Relaxed crystal structures

Y2MoO5 (Pnma), relaxed in r2SCAN+U:
{"group": "Pnma", "cell": {"a": 9.566, "b": 6.512, "c": 5.84}, "sites": [["Y", "8d", 0.1735, 0.001, 0.0286], ["Mo", "4c", 0.4994, 0.25, 0.9444], ["O", "4c", 0.0037, 0.25, 0.9309], ["O", "4c", 0.1832, 0.25, 0.3392], ["O", "4c", 0.2918, 0.25, 0.8188], ["O", "8d", 0.0901, 0.5306, 0.6562]]}

Sr2GdMoO6 (P21/c), relaxed in r2SCAN+U:
{"group": "P2_1/c", "cell": {"a": 5.849, "b": 5.948, "c": 10.002, "beta": 125.39}, "sites": [["Sr", "4e", 0.2657, 0.0386, 0.7504], ["Gd", "2a", 0, 0, 0], ["Mo", "2d", 0.5, 0, 0.5], ["O", "4e", 0.1866, 0.023, 0.2744], ["O", "4e", 0.2761, 0.7022, 0.0453], ["O", "4e", 0.3518, 0.2299, 0.0508]]}

Mg2WMoO6 (P1), relaxed in r2SCAN+U:
{"group": "P1", "cell": {"a": 5.17, "b": 5.216, "c": 5.543, "alpha": 62.27, "beta": 63.04, "gamma": 60.61}, "sites": [["Mg", "1a", 0, 0, 0], ["Mg", "1a", 0.4969, 0.5103, 0.5023], ["W", "1a", 0.2894, 0.3057, 0.1165], ["Mo", "1a", 0.7893, 0.8024, 0.6197], ["O", "1a", 0.0829, 0.3976, 0.8455], ["O", "1a", 0.1894, 0.9181, 0.3247], ["O", "1a", 0.3827, 0.69, 0.8361], ["O", "1a", 0.5445, 0.2054, 0.3306], ["O", "1a", 0.6737, 0.104, 0.8343], ["O", "1a", 0.9032, 0.5827, 0.3191]]}

Ca2FeMoO6 (P21/c), relaxed in r2SCAN+U:
{"group": "P2_1/c", "cell": {"a": 5.423, "b": 5.644, "c": 9.304, "beta": 124.87}, "sites": [["Ca", "4e", 0.2318, 0.0603, 0.7473], ["Fe", "2a", 0, 0, 0], ["Mo", "2d", 0.5, 0, 0.5], ["O", "4e", 0.1668, 0.1869, 0.453], ["O", "4e", 0.2652, 0.7174, 0.4483], ["O", "4e", 0.3543, 0.0297, 0.2571]]}

Ba2MgMoO6 (Fm-3m), relaxed in r2SCAN+U:
{"group": "Fm-3m", "cell": {"a": 8.1}, "sites": [["Ba", "8c", 0.25, 0.25, 0.25], ["Mg", "4a", 0, 0, 0], ["Mo", "4b", 0.5, 0.5, 0.5], ["O", "24e", 0.2619, 0, 0]]}
